Relaxed crystal structures

BaNi2Ge2 (Pnma), relaxed in r2SCAN:
{"group": "Pnma", "cell": {"a": 8.301, "b": 11.577, "c": 4.266}, "sites": [["Ba", "4c", 0.1413, 0.25, 0.2439], ["Ni", "8d", 0.1451, 0.5017, 0.8467], ["Ge", "8d", 0.0988, 0.5774, 0.3375]]}

Zn3Ge5As8 (P-4), relaxed in r2SCAN:
{"group": "P-4", "cell": {"a": 5.792, "c": 11.176}, "sites": [["Ge", "1a", 0, 0, 0], ["Ge", "1b", 0, 0, 0.5], ["Ge", "1c", 0.5, 0.5, 0], ["Zn", "1d", 0.5, 0.5, 0.5], ["Zn", "2g", 0, 0.5, 0.2529], ["Ge", "2g", 0, 0.5, 0.7471], ["As", "4h", 0.2547, 0.2541, 0.127], ["As", "4h", 0.7491, 0.7493, 0.6245]]}

Cu3Ge4As7 (C2), relaxed in r2SCAN:
{"group": "C2", "cell": {"a": 12.654, "b": 5.512, "c": 8.706, "beta": 97.01}, "sites": [["Cu", "2a", 0, 0, 0], ["Ge", "4c", 0.7863, 0.4857, 0.8619], ["Cu", "4c", 0.07, 0.5006, 0.7165], ["Ge", "4c", 0.8589, -0.006, 0.5732], ["As", "4c", 0.9346, 0.2456, 0.789], ["As", "4c", 0.7085, 0.7534, 0.649], ["As", "2b", 0, 0.7291, 0.5], ["As", "4c", 0.135, 0.7482, 0.9269]]}

Cu2Ge2SiAs4 (I-4m2), relaxed in r2SCAN:
{"group": "I-4m2", "cell": {"a": 11.564, "c": 5.657}, "sites": [["Si", "2a", 0, 0, 0], ["Si", "2c", 0, 0.5, 0.25], ["Ge", "8i", 0.3331, 0, 0.0077], ["Cu", "8g", 0.3365, 0.3365, 0], ["As", "8i", 0.1648, 0, 0.7481], ["As", "8h", 0.3249, 0.8249, 0.25]]}

Cu2Ge3As4 (I-4m2), relaxed in r2SCAN:
{"group": "I-4m2", "cell": {"a": 11.727, "c": 5.604}, "sites": [["Ge", "2a", 0, 0, 0], ["Ge", "2c", 0, 0.5, 0.25], ["Ge", "8i", 0.3313, 0, 0.011], ["Cu", "8g", 0.3349, 0.3349, 0], ["As", "8i", 0.1688, 0, 0.739], ["As", "8h", 0.3252, 0.8252, 0.25]]}

Cu3Ge4As7 (C2), relaxed in r2SCAN:
{"group": "C2", "cell": {"a": 12.418, "b": 5.652, "c": 8.693, "beta": 99.02}, "sites": [["Cu", "2a", 0, 0, 0], ["Ge", "4c", 0.786, 0.4962, 0.8527], ["Ge", "4c", 0.0714, 0.4876, 0.7095], ["Cu", "4c", 0.8583, -0.0094, 0.5757], ["As", "4c", 0.9285, 0.2359, 0.7868], ["As", "4c", 0.716, 0.7436, 0.6287], ["As", "2b", 0, 0.7607, 0.5], ["As", "4c", 0.1377, 0.7551, 0.929]]}

Cu3Ge4As7 (R3), relaxed in r2SCAN:
{"group": "R3", "cell": {"a": 10.411, "c": 9.631}, "sites": [["Ge", "3a", 0, 0, 0], ["Ge", "9b", 0.284, 0.4161, 0.0088], ["Cu", "9b", 0.4245, 0.1444, 0.0038], ["As", "3a", 0, 0, 0.2608], ["As", "9b", 0.2835, 0.4378, 0.2612], ["As", "9b", 0.4269, 0.1345, 0.2473]]}
